Relaxed crystal structures

GdBiCo2O6 (Pmc21), relaxed in r2SCAN:
{"group": "Pmc2_1", "cell": {"a": 7.525, "b": 5.28, "c": 5.421}, "sites": [["Gd", "2a", 0, 0.7369, 0.057], ["Bi", "2b", 0.5, 0.759, 0.9516], ["Co", "4c", 0.2465, 0.2501, 0.0009], ["O", "2a", 0, 0.8371, 0.4786], ["O", "2b", 0.5, 0.6698, 0.5215], ["O", "4c", 0.2009, 0.4557, 0.292], ["O", "4c", 0.2867, 0.0486, 0.7067]]}

GdYbLuO4 (Cmc21), relaxed in r2SCAN:
{"group": "Cmc2_1", "cell": {"a": 3.27, "b": 10.955, "c": 10.806}, "sites": [["Yb", "4a", 0, 0.3834, 0.25], ["Gd", "4a", 0, 0.1366, 0.0673], ["Lu", "4a", 0, 0.126, 0.4189], ["O", "4a", 0, 0.0303, 0.2436], ["O", "4a", 0, 0.5058, 0.9793], ["O", "4a", 0, 0.2173, 0.6077], ["O", "4a", 0, 0.2404, 0.8757]]}

GdLuCo2O6 (Pmc21), relaxed in r2SCAN:
{"group": "Pmc2_1", "cell": {"a": 7.371, "b": 5.133, "c": 5.42}, "sites": [["Gd", "2a", 0, 0.7333, 0.062], ["Lu", "2b", 0.5, 0.7708, 0.9228], ["Co", "4c", 0.2547, 0.2527, -0.0047], ["O", "2a", 0, 0.8382, 0.4749], ["O", "2b", 0.5, 0.6423, 0.5294], ["O", "4c", 0.2074, 0.4426, 0.2964], ["O", "4c", 0.3066, 0.0548, 0.6965]]}

EuGdLuO4 (Cmc21), relaxed in r2SCAN:
{"group": "Cmc2_1", "cell": {"a": 3.336, "b": 11.086, "c": 10.996}, "sites": [["Eu", "4a", 0, 0.3849, 0.25], ["Gd", "4a", 0, 0.1341, 0.0707], ["Lu", "4a", 0, 0.1304, 0.4255], ["O", "4a", 0, 0.0412, 0.251], ["O", "4a", 0, 0.499, 0.9926], ["O", "4a", 0, 0.2264, 0.6073], ["O", "4a", 0, 0.2412, 0.8857]]}

EuGdLuO4 (Pmc21), relaxed in r2SCAN:
{"group": "Pmc2_1", "cell": {"a": 3.413, "b": 5.872, "c": 10.105}, "sites": [["Lu", "2a", 0, 0.7518, 0], ["Gd", "2b", 0.5, 0.8128, 0.3285], ["Eu", "2b", 0.5, 0.685, 0.6772], ["O", "2b", 0.5, 0.9927, 0.033], ["O", "2b", 0.5, 0.5092, 0.9553], ["O", "2a", 0, 0.0884, 0.302], ["O", "2a", 0, 0.3742, 0.7076]]}

GdYbLuO4 (Pmc21), relaxed in r2SCAN:
{"group": "Pmc2_1", "cell": {"a": 3.383, "b": 5.758, "c": 9.892}, "sites": [["Lu", "2a", 0, 0.7442, 0], ["Gd", "2b", 0.5, 0.8149, 0.3261], ["Yb", "2b", 0.5, 0.6881, 0.6745], ["O", "2b", 0.5, 0.9914, 0.0383], ["O", "2b", 0.5, 0.4991, 0.9627], ["O", "2a", 0, 0.1004, 0.2953], ["O", "2a", 0, 0.3929, 0.7097]]}
